Relaxed structures from a DFT study of AlMe2Cl adsorbed on bare GaN(10-10)

They can include metastable forms and reference structures, such as a clean host or a free molecule. Learned potentials proposed many of the starting structures, and made any amorphous part.

A slab (AlC2ClGa48H6N48), relaxed in r2SCAN+rVV10 with the first 48 atoms held:
106
Lattice="10.8451 0 0 -4.9375 9.0948 0 0 0 30" pbc="T T F"
N 8.517 0.959 5
N 0.464 2.475 5
N 3.256 3.991 5
N 6.048 5.507 5
N -2.005 7.022 5
N 0.787 8.538 5
Ga 1.319 0.9 5.248
Ga 4.111 2.416 5.248
Ga 6.903 3.932 5.249
Ga -1.15 5.448 5.248
Ga 1.642 6.963 5.248
Ga 4.434 8.479 5.248
Ga 6.825 0.746 5.797
Ga -1.228 2.262 5.797
Ga 1.564 3.777 5.797
Ga 4.356 5.293 5.797
Ga -3.697 6.809 5.797
Ga -0.904 8.325 5.797
N 3.105 0.939 5.881
N 5.897 2.455 5.882
N -2.155 3.97 5.882
N 0.637 5.486 5.881
N 3.429 7.002 5.881
N -4.624 8.518 5.881
N 7.118 0.207 7.729
N -0.935 1.723 7.729
N 1.857 3.238 7.729
N 4.649 4.754 7.729
N -3.404 6.27 7.729
N -0.612 7.786 7.729
Ga -0.011 0.02 7.779
Ga 2.781 1.536 7.779
Ga 5.574 3.052 7.779
Ga -2.48 4.567 7.779
Ga 0.313 6.083 7.779
Ga 3.105 7.599 7.779
N 1.699 0.199 8.649
Ga 8.215 1.515 8.622
N 4.491 1.715 8.649
Ga 0.163 3.03 8.622
N 7.283 3.232 8.65
Ga 2.955 4.546 8.622
N -0.769 4.747 8.649
Ga 5.747 6.062 8.622
N 2.023 6.262 8.649
Ga -2.306 7.577 8.622
N 4.815 7.778 8.649
Ga 0.486 9.093 8.622
Ga 1.4 0.763 10.52
N 8.527 0.957 10.463
Ga 4.167 2.268 10.473
N 0.458 2.476 10.479
Ga 7.001 3.809 10.471
N 3.252 3.99 10.479
Ga -1.09 5.291 10.537
N 6.052 5.511 10.479
Ga 1.7 6.823 10.509
N -1.996 7.024 10.496
Ga 4.521 8.347 10.507
N 0.789 8.542 10.485
N 5.906 2.452 11.276
Ga 1.535 3.809 11.35
Ga 4.32 5.362 11.313
Ga 6.854 0.746 11.39
N 3.11 0.978 11.433
Ga 9.581 2.279 11.38
N 0.607 5.51 11.422
Ga -3.704 6.838 11.363
N 3.401 7.046 11.385
Ga -0.902 8.361 11.381
N -4.625 8.541 11.408
N 8.636 3.984 11.465
Ga 5.605 3.053 13.024
N 7.151 0.225 13.245
N 9.908 1.72 13.207
N 4.664 4.742 13.187
Ga 0.006 0.027 13.333
N 1.877 3.221 13.254
N 7.458 6.213 13.278
Ga 3.101 7.601 13.324
N -0.592 7.791 13.291
Ga 2.819 1.529 13.351
Ga 8.316 4.457 13.433
Ga 0.295 6.045 13.364
Ga 2.878 4.71 13.85
Ga 0.076 3.157 13.872
Ga 5.657 6.219 13.851
Ga -2.389 7.714 13.896
Ga 5.425 0.091 14.03
N 1.72 0.214 14.133
N 4.575 1.825 14.109
N 2.013 6.27 14.118
N 4.814 7.787 14.095
N -0.808 4.718 14.162
Ga 8.273 1.49 14.298
N 7.102 3.118 14.26
Al 5.696 2.543 15.502
C 8.957 1.164 16.119
H 10.041 1.325 16.122
H 8.785 0.138 16.436
Cl 5.87 0.37 16.355
H 4.833 4.756 16.508
H 8.514 1.842 16.852
C 5.092 3.76 16.888
H 4.21 3.377 17.408
H 5.869 3.916 17.642

The free adsorbate (AlC2ClH6), relaxed in r2SCAN+rVV10:
10
AlC2ClH6
Al 0.282 -0.52 -0.049
C -1.653 -0.566 0.041
H -1.989 -1.107 0.93
H -2.072 -1.1 -0.816
H -2.101 0.429 0.068
C 1.393 1.066 -0.025
H 0.886 1.934 -0.452
H 2.335 0.92 -0.555
H 1.65 1.329 1.006
Cl 1.267 -2.385 -0.148
